Relaxed structures from a DFT study of the Sb vacancy at the antiphase boundary on (110) in GaSb (F-43m)

They can include metastable forms, forms that only their symmetry keeps from distorting, and reference structures, such as a clean host or a free molecule. Many lattices were held, and may come from another functional. Learned potentials proposed many of the starting structures, and made any amorphous part.

A periodic cell with the fault and a point defect at one site (64 Ga and 63 Sb atoms, charge +1), relaxed in r2SCAN:
127
Lattice="8.673 -6.1327 0 8.673 6.1327 0 0 0 34.7238" pbc="T T T"
Sb 8.672 -1.55 1.046
Ga 6.498 3.123 1.029
Ga 10.848 3.123 1.029
Sb 8.673 4.626 1.041
Ga 6.461 -3.052 1.112
Ga 10.885 -3.05 1.109
Sb 4.328 -1.461 1.086
Sb 13.019 -1.46 1.086
Ga 8.672 0.302 2.889
Ga 8.67 -6.11 3.187
Sb 6.549 -4.537 3.31
Sb 10.796 -4.54 3.304
Ga 4.302 0.021 3.31
Ga 13.042 0.024 3.308
Sb 6.436 1.615 3.253
Sb 10.907 1.616 3.254
Ga 7.145 -2.89 5.4
Ga 10.232 -2.899 5.4
Sb 4.595 -1.55 5.419
Sb 12.755 -1.548 5.419
Ga 6.436 3.201 5.394
Ga 10.913 3.204 5.395
Sb 8.673 4.688 5.409
Sb 6.55 -4.617 7.429
Sb 10.793 -4.623 7.435
Sb 6.453 1.531 7.486
Sb 10.889 1.531 7.485
Ga 4.311 -0.07 7.613
Ga 13.033 -0.066 7.615
Ga 8.668 6.061 7.711
Ga 8.671 0.152 8.018
Ga 4.323 -1.443 9.641
Ga 13.023 -1.442 9.641
Ga 8.672 -1.609 9.702
Ga 8.672 4.637 9.663
Sb 6.46 -3.064 9.802
Sb 10.885 -3.062 9.803
Sb 6.499 3.104 9.856
Sb 10.845 3.104 9.855
Sb 4.329 -0.074 11.923
Sb 8.672 -0.068 11.904
Sb 13.015 -0.074 11.924
Ga 2.168 1.459 11.944
Ga 6.494 1.451 11.949
Ga 10.85 1.452 11.949
Ga 15.176 1.459 11.944
Sb 8.672 6.067 11.912
Sb 6.503 -3.117 14.091
Sb 10.842 -3.118 14.092
Ga 4.332 -1.592 14.103
Ga 8.672 -1.589 14.095
Ga 13.012 -1.592 14.103
Sb 6.51 3.013 14.096
Sb 10.834 3.013 14.096
Ga 8.672 4.556 14.1
Sb 4.335 -0.054 16.264
Sb 8.672 -0.055 16.26
Sb 13.01 -0.054 16.264
Ga 2.167 1.478 16.265
Ga 6.505 1.475 16.267
Ga 10.84 1.475 16.267
Ga 15.178 1.478 16.265
Sb 8.672 6.08 16.268
Sb 6.503 -3.12 18.429
Sb 10.842 -3.12 18.429
Ga 4.336 -1.589 18.435
Ga 8.673 -1.591 18.431
Ga 13.01 -1.589 18.435
Sb 6.504 3.012 18.43
Sb 10.841 3.012 18.43
Ga 8.673 4.542 18.435
Sb 4.337 -0.051 20.601
Sb 8.673 -0.052 20.597
Sb 13.01 -0.051 20.601
Ga 2.168 1.48 20.6
Ga 6.506 1.479 20.599
Ga 10.841 1.479 20.599
Ga 15.178 1.48 20.599
Sb 8.673 6.081 20.6
Ga 8.674 -1.611 22.75
Sb 6.506 -3.137 22.777
Sb 10.842 -3.136 22.777
Ga 4.337 -1.612 22.751
Ga 13.011 -1.612 22.751
Sb 6.506 2.996 22.776
Sb 10.841 2.996 22.776
Ga 8.674 4.522 22.75
Sb 8.674 -6.101 24.856
Sb 4.337 0.03 24.857
Sb 8.674 0.031 24.858
Sb 13.01 0.03 24.857
Ga 6.505 -4.552 25.04
Ga 10.843 -4.552 25.04
Ga 6.506 1.581 25.038
Ga 10.842 1.581 25.038
Ga 6.504 -3.123 27.01
Ga 10.844 -3.123 27.01
Ga 6.505 3.011 27.006
Ga 10.843 3.011 27.006
Sb 4.337 -1.571 27.194
Sb 8.674 -1.575 27.192
Sb 13.011 -1.571 27.194
Sb 8.674 4.56 27.19
Ga 8.673 -6.063 29.292
Sb 6.506 -4.537 29.278
Sb 10.841 -4.537 29.277
Ga 4.336 0.07 29.299
Ga 8.673 0.068 29.296
Ga 13.011 0.07 29.299
Sb 6.506 1.593 29.271
Sb 10.841 1.593 29.271
Sb 8.673 -1.498 31.45
Ga 6.51 3.109 31.444
Ga 10.836 3.109 31.444
Sb 8.673 4.648 31.448
Ga 6.501 -3.026 31.457
Ga 10.845 -3.026 31.457
Sb 4.332 -1.495 31.451
Sb 13.014 -1.495 31.45
Ga 8.673 -6.08 33.615
Sb 6.502 -4.547 33.636
Sb 10.844 -4.547 33.636
Ga 4.325 0.038 33.615
Ga 13.021 0.038 33.615
Ga 8.673 0.051 33.606
Sb 6.496 1.566 33.614
Sb 10.85 1.566 33.614

A periodic cell with the fault and a point defect at one site (64 Ga and 63 Sb atoms, charge +1), relaxed in r2SCAN:
127
Lattice="8.673 -6.1327 0 8.673 6.1327 0 0 0 34.7238" pbc="T T T"
Ga 7.114 -2.521 0.975
Ga 11.147 -3.254 1.062
Sb 4.472 -1.565 1.055
Sb 13.044 -1.435 1.066
Ga 6.552 3.127 1.063
Ga 10.882 3.146 1.054
Sb 8.704 4.675 1.064
Sb 6.553 -4.387 3.057
Ga 8.592 -6.058 3.234
Ga 4.317 -0.019 3.187
Ga 13.103 0.122 3.228
Sb 6.445 1.595 3.23
Sb 10.885 1.598 3.215
Sb 10.817 -4.582 3.284
Ga 8.661 0.241 3.545
Ga 6.479 -3.049 5.338
Ga 10.904 -2.961 5.394
Sb 4.349 -1.461 5.416
Sb 13.052 -1.411 5.402
Ga 6.517 3.154 5.416
Ga 10.842 3.16 5.402
Sb 8.674 4.685 5.405
Sb 8.668 -1.531 5.453
Sb 2.178 1.516 7.49
Sb 6.502 1.503 7.503
Sb 10.846 1.509 7.495
Sb 15.182 1.506 7.486
Ga 4.333 -0.051 7.687
Ga 8.678 -0.034 7.7
Ga 13.018 -0.041 7.696
Ga 8.678 6.091 7.68
Ga 4.337 -1.476 9.657
Ga 8.677 -1.487 9.662
Ga 13.013 -1.474 9.66
Ga 8.682 4.666 9.655
Sb 6.504 -3.028 9.826
Sb 10.848 -3.029 9.836
Sb 6.512 3.112 9.835
Sb 10.843 3.105 9.836
Sb 4.338 -0.063 11.917
Sb 8.673 -0.062 11.915
Sb 13.011 -0.063 11.919
Ga 2.168 1.461 11.947
Ga 6.505 1.465 11.943
Ga 10.842 1.462 11.946
Ga 15.179 1.464 11.94
Sb 8.673 6.07 11.919
Sb 6.502 -3.114 14.091
Sb 10.84 -3.113 14.094
Ga 4.335 -1.581 14.098
Ga 8.67 -1.583 14.096
Ga 13.008 -1.581 14.099
Sb 6.503 3.018 14.094
Sb 10.839 3.019 14.094
Ga 8.67 4.55 14.098
Sb 4.331 -0.053 16.266
Sb 8.668 -0.053 16.264
Sb 13.004 -0.052 16.266
Ga 2.162 1.479 16.262
Ga 6.499 1.478 16.263
Ga 10.836 1.479 16.262
Ga 15.173 1.479 16.26
Sb 8.667 6.08 16.265
Sb 6.496 -3.121 18.427
Sb 10.833 -3.122 18.429
Ga 4.328 -1.591 18.433
Ga 8.665 -1.591 18.431
Ga 13.002 -1.59 18.432
Sb 6.496 3.01 18.43
Sb 10.833 3.01 18.43
Ga 8.665 4.542 18.431
Sb 4.324 -0.056 20.601
Sb 8.662 -0.056 20.601
Sb 12.998 -0.056 20.6
Ga 2.156 1.476 20.595
Ga 6.493 1.475 20.596
Ga 10.83 1.476 20.597
Ga 15.166 1.477 20.594
Sb 8.661 6.077 20.599
Ga 8.658 -1.618 22.749
Ga 12.996 -1.617 22.749
Ga 8.658 4.515 22.747
Sb 6.49 -3.143 22.774
Sb 10.827 -3.143 22.775
Ga 4.322 -1.617 22.75
Sb 6.49 2.988 22.776
Sb 10.826 2.99 22.778
Sb 8.653 -6.112 24.856
Sb 4.317 0.023 24.86
Sb 8.656 0.022 24.863
Sb 12.993 0.024 24.855
Ga 6.488 -4.557 25.035
Ga 10.82 -4.561 25.034
Ga 6.488 1.572 25.038
Ga 10.823 1.572 25.038
Ga 6.483 -3.131 27.004
Ga 10.824 -3.135 27.004
Ga 6.487 3.002 27.006
Ga 10.821 2.998 27.008
Sb 4.315 -1.582 27.195
Sb 8.655 -1.586 27.199
Sb 12.989 -1.582 27.189
Sb 8.656 4.554 27.196
Ga 8.65 -6.071 29.297
Sb 6.481 -4.548 29.267
Sb 10.822 -4.542 29.277
Ga 4.3 0.042 29.307
Ga 8.646 0.069 29.298
Ga 12.993 0.057 29.285
Sb 6.47 1.574 29.274
Sb 10.819 1.58 29.282
Ga 10.857 -3.003 31.437
Sb 8.631 -1.556 31.437
Ga 6.499 3.099 31.431
Ga 6.457 -3.099 31.478
Sb 4.31 -1.519 31.465
Sb 13.021 -1.472 31.462
Ga 10.802 3.083 31.461
Sb 8.652 4.639 31.458
Ga 8.59 0.081 33.489
Sb 10.785 -4.584 33.57
Ga 13.046 0.093 33.613
Ga 17.243 0.057 33.61
Sb 6.431 1.572 33.64
Ga 4.286 -0.01 33.661
Sb 10.81 1.532 33.669
Sb 6.502 -4.44 33.75

A periodic cell with the fault and a point defect at one site (64 Ga and 63 Sb atoms, charge +1), relaxed in r2SCAN:
127
Lattice="8.673 -6.1327 0 8.673 6.1327 0 0 0 34.7238" pbc="T T T"
Ga 6.504 -2.993 1.042
Ga 10.844 -2.991 1.039
Ga 6.512 3.14 1.041
Sb 4.337 -1.462 1.06
Sb 8.675 -1.466 1.056
Sb 13.013 -1.465 1.056
Ga 10.844 3.132 1.059
Sb 8.679 4.671 1.06
Ga 8.64 -6.069 3.226
Sb 10.844 -4.577 3.213
Sb 6.491 -4.523 3.221
Ga 4.377 0.065 3.225
Ga 8.686 0.066 3.215
Ga 13.003 0.067 3.216
Sb 6.525 1.61 3.219
Sb 10.845 1.611 3.244
Ga 10.843 -2.737 5.068
Ga 6.499 -3 5.386
Sb 4.327 -1.432 5.42
Ga 6.519 3.132 5.384
Ga 10.846 3.146 5.412
Sb 8.691 4.7 5.421
Sb 8.628 -1.411 5.452
Sb 13.06 -1.413 5.452
Sb 6.558 1.54 7.531
Sb 10.845 1.52 7.509
Sb 15.132 1.54 7.532
Ga 4.6 -0.223 7.771
Ga 8.711 -0.076 7.789
Ga 12.978 -0.078 7.788
Ga 8.415 5.909 7.771
Sb 10.845 -3.386 9.4
Ga 8.857 -1.62 9.677
Ga 12.832 -1.62 9.677
Ga 4.309 -1.496 9.818
Ga 8.705 4.635 9.818
Sb 6.542 -2.993 9.862
Sb 6.473 3.138 9.863
Sb 10.844 3.069 9.876
Ga 10.843 -4.54 11.799
Sb 8.7 -0.119 11.899
Sb 12.987 -0.119 11.899
Ga 6.545 1.431 11.943
Ga 15.142 1.43 11.942
Sb 0.028 -0.005 11.982
Sb 4.312 -0.004 11.981
Ga 10.843 1.425 11.992
Sb 6.497 -3.125 14.086
Sb 10.843 -3.118 14.051
Ga 4.34 -1.58 14.121
Ga 8.676 -1.595 14.102
Ga 13.01 -1.594 14.103
Sb 6.516 3.008 14.087
Sb 10.844 3.022 14.106
Ga 8.674 4.552 14.122
Ga 2.17 1.485 16.232
Sb 8.671 -0.057 16.263
Sb 13.014 -0.057 16.264
Sb 4.338 -0.047 16.278
Ga 6.51 1.481 16.265
Ga 10.843 1.471 16.269
Ga 15.176 1.481 16.265
Sb 8.675 6.087 16.278
Sb 6.506 -3.115 18.428
Sb 10.843 -3.12 18.409
Ga 4.337 -1.585 18.442
Ga 8.676 -1.587 18.433
Ga 13.009 -1.587 18.435
Sb 6.507 3.018 18.428
Sb 10.843 3.014 18.43
Ga 8.676 4.547 18.441
Sb 4.337 -0.044 20.603
Sb 8.674 -0.047 20.598
Sb 13.01 -0.047 20.599
Ga 2.169 1.489 20.587
Ga 6.507 1.485 20.596
Ga 10.842 1.485 20.6
Ga 15.178 1.485 20.596
Sb 8.675 6.088 20.602
Ga 8.674 -1.603 22.749
Sb 6.505 -3.128 22.772
Sb 10.842 -3.129 22.767
Ga 4.337 -1.602 22.753
Ga 13.01 -1.603 22.75
Sb 6.506 3.005 22.772
Sb 10.842 3.005 22.774
Ga 8.674 4.531 22.752
Sb 8.673 -6.088 24.854
Sb 4.337 0.045 24.855
Sb 8.674 0.043 24.852
Sb 13.01 0.043 24.853
Ga 6.505 -4.538 25.035
Ga 10.842 -4.538 25.032
Ga 6.506 1.594 25.035
Ga 10.842 1.593 25.036
Ga 6.505 -3.105 27
Ga 10.842 -3.106 26.999
Ga 6.506 3.028 27
Ga 10.842 3.027 27.002
Sb 4.337 -1.555 27.192
Sb 8.674 -1.555 27.19
Sb 13.01 -1.555 27.19
Sb 8.674 4.578 27.191
Ga 8.675 -6.043 29.289
Sb 6.507 -4.518 29.268
Sb 10.843 -4.518 29.269
Ga 4.338 0.09 29.29
Ga 8.674 0.09 29.288
Ga 13.011 0.09 29.288
Sb 6.506 1.615 29.268
Sb 10.843 1.615 29.27
Ga 6.506 -3.001 31.438
Ga 10.843 -2.997 31.438
Sb 4.338 -1.469 31.447
Sb 8.674 -1.469 31.445
Sb 13.012 -1.468 31.445
Ga 6.507 3.132 31.437
Ga 10.843 3.133 31.44
Sb 8.675 4.665 31.447
Ga 8.673 -6.064 33.607
Sb 6.506 -4.533 33.612
Sb 10.844 -4.536 33.611
Ga 4.341 0.069 33.607
Ga 8.678 0.071 33.603
Ga 13.009 0.071 33.603
Sb 6.509 1.6 33.612
Sb 10.843 1.605 33.618

A periodic cell with the fault and a point defect at one site (64 Ga and 63 Sb atoms, charge +1), relaxed in r2SCAN:
127
Lattice="8.673 -6.1327 0 8.673 6.1327 0 0 0 34.7238" pbc="T T T"
Sb 8.648 -1.542 1.041
Ga 6.508 3.121 1.04
Ga 6.466 -3.082 1.114
Ga 10.877 -2.991 1.06
Sb 4.33 -1.494 1.069
Sb 13.034 -1.45 1.075
Ga 10.823 3.119 1.059
Sb 8.663 4.658 1.071
Ga 8.633 0.201 2.987
Ga 8.583 -6.064 3.227
Sb 10.802 -4.578 3.192
Ga 13.075 0.103 3.234
Ga 4.299 -0.014 3.28
Sb 6.431 1.593 3.25
Sb 10.859 1.579 3.271
Sb 6.526 -4.418 3.398
Ga 11.142 -3.229 5.404
Ga 7.135 -2.498 5.397
Sb 4.478 -1.546 5.413
Sb 13.034 -1.408 5.424
Ga 6.548 3.165 5.389
Ga 10.885 3.183 5.392
Sb 8.704 4.701 5.413
Sb 6.518 -4.476 7.341
Sb 6.447 1.514 7.482
Sb 10.853 1.502 7.468
Ga 4.313 -0.107 7.629
Sb 2.115 1.452 7.553
Ga 13.08 0.022 7.689
Ga 17.217 -0.03 7.685
Ga 8.636 0.079 7.942
Ga 13.045 -1.429 9.649
Ga 8.658 4.668 9.646
Ga 8.647 -1.601 9.703
Ga 4.339 -1.472 9.654
Sb 6.465 -3.088 9.814
Sb 10.886 -3.014 9.84
Sb 6.503 3.101 9.846
Sb 10.827 3.111 9.823
Sb 4.322 -0.074 11.919
Sb 8.665 -0.06 11.9
Sb 13.001 -0.065 11.931
Ga 6.487 1.454 11.948
Ga 10.835 1.469 11.932
Sb 8.671 6.068 11.915
Ga 2.166 1.465 11.951
Ga 15.172 1.452 11.956
Sb 6.499 -3.113 14.093
Sb 10.835 -3.116 14.099
Ga 4.328 -1.587 14.102
Ga 8.668 -1.584 14.092
Ga 13.003 -1.586 14.108
Sb 6.502 3.02 14.092
Sb 10.832 3.014 14.092
Ga 8.671 4.555 14.1
Sb 4.33 -0.051 16.265
Sb 8.667 -0.05 16.258
Sb 13.005 -0.05 16.269
Ga 2.16 1.478 16.27
Ga 6.499 1.481 16.264
Ga 10.835 1.478 16.265
Ga 15.173 1.483 16.266
Sb 8.666 6.08 16.268
Sb 6.498 -3.117 18.431
Sb 10.836 -3.117 18.431
Ga 4.33 -1.586 18.436
Ga 8.667 -1.588 18.432
Ga 13.004 -1.586 18.438
Sb 6.498 3.014 18.43
Sb 10.835 3.015 18.428
Ga 8.666 4.544 18.437
Sb 4.328 -0.049 20.601
Sb 8.666 -0.049 20.597
Sb 13.003 -0.048 20.602
Ga 2.16 1.483 20.601
Ga 6.497 1.482 20.6
Ga 10.834 1.483 20.599
Ga 15.171 1.484 20.601
Sb 8.665 6.084 20.601
Sb 6.497 -3.133 22.778
Sb 10.833 -3.133 22.777
Ga 4.328 -1.608 22.753
Ga 8.665 -1.607 22.751
Ga 13.001 -1.608 22.754
Sb 6.497 2.999 22.776
Sb 10.832 2.999 22.776
Ga 8.664 4.525 22.753
Sb 8.663 -6.098 24.858
Sb 4.327 0.035 24.858
Sb 8.664 0.035 24.858
Sb 13 0.035 24.858
Ga 6.495 -4.547 25.041
Ga 10.831 -4.547 25.04
Ga 6.495 1.585 25.04
Ga 10.832 1.585 25.04
Ga 6.494 -3.118 27.01
Ga 10.833 -3.117 27.008
Ga 6.495 3.015 27.007
Ga 10.832 3.016 27.008
Sb 4.327 -1.566 27.195
Sb 8.663 -1.568 27.195
Sb 13 -1.566 27.194
Sb 8.663 4.566 27.194
Ga 8.662 -6.059 29.295
Sb 6.495 -4.53 29.279
Sb 10.83 -4.533 29.274
Ga 4.325 0.075 29.297
Ga 8.663 0.075 29.297
Ga 13.001 0.076 29.295
Sb 6.495 1.6 29.275
Sb 10.831 1.599 29.274
Ga 10.835 -3.021 31.449
Sb 13 -1.486 31.448
Ga 6.497 3.117 31.446
Ga 10.829 3.113 31.447
Ga 6.492 -3.018 31.456
Sb 4.324 -1.487 31.451
Sb 8.664 -1.491 31.453
Sb 8.666 4.65 31.453
Ga 8.663 -6.079 33.617
Sb 6.496 -4.548 33.63
Sb 10.835 -4.543 33.629
Ga 4.316 0.039 33.619
Ga 8.661 0.061 33.607
Ga 13.007 0.053 33.605
Sb 6.485 1.575 33.619
Sb 10.833 1.58 33.626

A periodic cell with the fault and a point defect at one site (64 Ga and 63 Sb atoms, charge +1), relaxed in r2SCAN:
127
Lattice="8.673 -6.1327 0 8.673 6.1327 0 0 0 34.7238" pbc="T T T"
Ga 6.556 -2.992 1.025
Sb 4.325 -1.506 1.007
Ga 6.45 3.141 1.025
Sb 8.681 4.627 1.008
Sb 8.726 -1.495 1.104
Sb 12.953 -1.494 1.104
Ga 10.839 3.074 1.086
Ga 10.841 -3.088 1.71
Sb 6.496 -4.466 3.229
Ga 4.696 -0.204 3.231
Ga 16.981 -0.203 3.232
Ga 8.622 0.052 3.232
Ga 13.053 0.054 3.234
Sb 10.837 1.548 3.23
Sb 6.508 1.668 3.229
Ga 10.837 -3.098 4.656
Ga 6.562 -2.969 5.418
Sb 8.744 -1.496 5.355
Sb 12.928 -1.495 5.356
Ga 10.836 3.105 5.353
Ga 6.437 3.164 5.418
Sb 4.328 -1.49 5.464
Sb 8.671 4.643 5.465
Sb 10.837 -4.561 7.166
Sb 6.511 1.48 7.47
Sb 10.836 1.515 7.483
Sb 15.162 1.48 7.469
Ga 8.701 -0.075 7.645
Ga 12.972 -0.074 7.645
Ga 0.053 0.023 7.671
Ga 4.274 0.022 7.67
Sb 10.836 -3.067 9.647
Ga 8.678 -1.498 9.611
Ga 12.992 -1.496 9.611
Ga 4.312 -1.446 9.625
Ga 8.685 4.688 9.626
Sb 6.48 -3.014 9.783
Sb 6.517 3.119 9.784
Sb 10.835 3.119 9.815
Ga 2.161 1.472 11.839
Sb 8.67 -0.069 11.871
Sb 12.999 -0.069 11.872
Sb 4.337 -0.044 11.886
Ga 6.513 1.479 11.902
Ga 10.835 1.463 11.92
Ga 15.156 1.479 11.903
Sb 8.659 6.088 11.887
Sb 10.835 -3.107 14.018
Sb 6.494 -3.105 14.063
Ga 4.329 -1.565 14.073
Ga 8.667 -1.574 14.062
Ga 13.003 -1.573 14.064
Sb 6.502 3.027 14.062
Sb 10.835 3.03 14.065
Ga 8.666 4.567 14.073
Sb 4.33 -0.037 16.243
Sb 8.669 -0.045 16.237
Sb 13.002 -0.044 16.239
Ga 2.162 1.498 16.215
Ga 6.502 1.492 16.24
Ga 10.835 1.493 16.241
Ga 15.168 1.493 16.24
Sb 8.667 6.096 16.242
Sb 6.498 -3.106 18.412
Sb 10.836 -3.11 18.402
Ga 4.329 -1.571 18.419
Ga 8.669 -1.575 18.415
Ga 13.003 -1.575 18.416
Sb 6.501 3.026 18.411
Sb 10.835 3.026 18.413
Ga 8.669 4.562 18.418
Sb 4.332 -0.035 20.591
Sb 8.67 -0.041 20.59
Sb 13.004 -0.04 20.591
Ga 2.164 1.5 20.592
Ga 6.503 1.497 20.589
Ga 10.837 1.496 20.589
Ga 15.171 1.497 20.589
Sb 8.669 6.098 20.591
Ga 4.333 -1.591 22.749
Ga 8.67 4.541 22.749
Sb 6.501 -3.122 22.774
Sb 10.838 -3.126 22.79
Ga 8.672 -1.596 22.75
Ga 13.005 -1.595 22.751
Sb 6.503 3.011 22.773
Sb 10.838 3.011 22.772
Sb 8.67 -6.083 24.863
Sb 8.673 0.045 24.864
Sb 13.006 0.045 24.865
Sb 4.336 0.05 24.863
Ga 6.499 -4.531 25.044
Ga 6.507 1.602 25.044
Ga 10.839 1.602 25.041
Ga 10.84 -4.534 25.074
Ga 6.497 -3.103 27.018
Ga 6.51 3.03 27.018
Ga 10.84 3.032 27.013
Ga 10.841 -3.115 27.07
Sb 8.671 -1.557 27.208
Sb 13.009 -1.556 27.208
Sb 4.333 -1.543 27.208
Sb 8.674 4.59 27.208
Ga 8.673 -6.032 29.315
Sb 6.494 -4.514 29.293
Ga 4.336 0.1 29.314
Ga 8.676 0.078 29.315
Ga 13.006 0.078 29.316
Sb 6.514 1.619 29.293
Sb 10.841 1.611 29.283
Sb 10.841 -4.507 29.377
Ga 10.841 3.14 31.446
Ga 6.487 -3.004 31.475
Sb 4.325 -1.451 31.474
Sb 8.674 -1.493 31.479
Sb 13.008 -1.493 31.48
Ga 6.522 3.129 31.475
Sb 8.683 4.682 31.475
Ga 10.841 -3.026 31.621
Ga 8.716 -6.016 33.623
Sb 6.489 -4.569 33.63
Ga 8.702 0.035 33.633
Ga 12.978 0.036 33.633
Ga 4.291 0.118 33.623
Sb 6.518 1.564 33.631
Sb 10.839 1.598 33.614
Sb 10.84 -4.455 33.941

A periodic cell with the fault and a point defect at one site (64 Ga and 63 Sb atoms, charge +1), relaxed in r2SCAN:
127
Lattice="8.673 -6.1327 0 8.673 6.1327 0 0 0 34.7238" pbc="T T T"
Ga 6.14 -3.274 1.075
Ga 11.209 -3.275 1.076
Sb 4.33 -1.401 1.073
Sb 13.018 -1.402 1.074
Ga 6.459 3.115 1.075
Ga 10.889 3.115 1.075
Sb 8.673 4.61 1.071
Ga 8.672 -0.057 2.552
Ga 0 0.001 3.216
Sb 6.568 1.555 3.194
Sb 10.776 1.555 3.194
Sb 6.512 -4.581 3.296
Sb 10.834 -4.581 3.296
Ga 4.392 0.067 3.279
Ga 12.953 0.068 3.279
Sb 8.672 -1.378 5.084
Ga 6.546 -2.932 5.386
Ga 10.798 -2.932 5.386
Sb 4.318 -1.493 5.408
Sb 13.026 -1.493 5.407
Ga 6.538 3.115 5.369
Ga 10.806 3.115 5.368
Sb 8.672 4.677 5.422
Sb 6.515 -4.604 7.471
Sb 10.828 -4.604 7.471
Ga 8.672 -0.091 7.499
Sb 6.506 1.485 7.464
Sb 10.837 1.485 7.464
Ga 4.317 -0.042 7.658
Ga 13.026 -0.042 7.658
Ga 8.672 6.102 7.687
Ga 8.672 -1.487 9.54
Ga 4.322 -1.466 9.635
Ga 13.023 -1.466 9.635
Ga 8.672 4.654 9.644
Sb 6.497 -3.016 9.812
Sb 10.847 -3.016 9.811
Sb 6.507 3.096 9.805
Sb 10.838 3.095 9.804
Sb 8.673 -0.069 11.836
Sb 4.332 -0.061 11.903
Sb 13.014 -0.061 11.904
Ga 2.167 1.472 11.93
Ga 6.507 1.461 11.923
Ga 10.838 1.46 11.922
Ga 15.179 1.472 11.931
Sb 8.673 6.072 11.904
Sb 6.506 -3.106 14.083
Sb 10.841 -3.106 14.083
Ga 4.332 -1.577 14.088
Ga 8.673 -1.569 14.051
Ga 13.014 -1.577 14.089
Sb 6.508 3.017 14.08
Sb 10.839 3.017 14.08
Ga 8.673 4.556 14.09
Sb 8.673 -0.051 16.244
Sb 4.334 -0.047 16.262
Sb 13.012 -0.047 16.262
Ga 2.166 1.489 16.259
Ga 6.506 1.484 16.258
Ga 10.84 1.484 16.258
Ga 15.18 1.489 16.26
Sb 8.673 6.085 16.263
Sb 6.504 -3.112 18.433
Sb 10.841 -3.112 18.433
Ga 4.333 -1.58 18.437
Ga 8.673 -1.579 18.432
Ga 13.012 -1.58 18.437
Sb 6.505 3.015 18.433
Sb 10.84 3.015 18.433
Ga 8.672 4.55 18.436
Sb 4.334 -0.046 20.613
Sb 8.673 -0.049 20.62
Sb 13.011 -0.046 20.613
Ga 2.167 1.491 20.608
Ga 6.506 1.486 20.61
Ga 10.84 1.486 20.61
Ga 15.179 1.491 20.608
Sb 8.673 6.086 20.61
Sb 6.504 -3.127 22.795
Sb 10.842 -3.127 22.795
Ga 4.332 -1.603 22.77
Ga 8.673 -1.599 22.792
Ga 13.015 -1.603 22.77
Sb 6.508 2.997 22.798
Sb 10.838 2.997 22.798
Ga 8.673 4.531 22.767
Sb 8.673 -6.092 24.88
Sb 4.331 0.039 24.885
Sb 8.673 0.026 24.936
Sb 13.016 0.039 24.885
Ga 6.507 -4.533 25.063
Ga 10.839 -4.534 25.062
Ga 6.505 1.583 25.066
Ga 10.841 1.584 25.066
Ga 6.507 -3.102 27.037
Ga 10.839 -3.103 27.037
Ga 6.506 3.009 27.039
Ga 10.84 3.009 27.039
Sb 4.328 -1.557 27.23
Sb 13.017 -1.557 27.229
Sb 8.673 4.568 27.218
Sb 8.673 -1.562 27.308
Ga 8.673 -6.042 29.307
Sb 6.515 -4.505 29.312
Sb 10.83 -4.506 29.312
Ga 4.32 0.081 29.338
Ga 13.026 0.081 29.338
Sb 6.51 1.582 29.317
Sb 10.836 1.583 29.317
Ga 8.673 0.052 29.49
Ga 6.552 -2.957 31.471
Ga 10.796 -2.957 31.47
Sb 4.321 -1.513 31.474
Sb 13.026 -1.513 31.474
Ga 6.538 3.088 31.483
Ga 10.81 3.088 31.483
Sb 8.674 4.655 31.458
Sb 8.674 -1.399 31.797
Sb 6.512 -4.58 33.579
Sb 10.835 -4.579 33.578
Ga 4.393 0.068 33.591
Ga 12.955 0.066 33.591
Ga 8.674 -6.13 33.651
Sb 6.567 1.559 33.679
Sb 10.782 1.558 33.68
Ga 8.673 -0.042 34.314
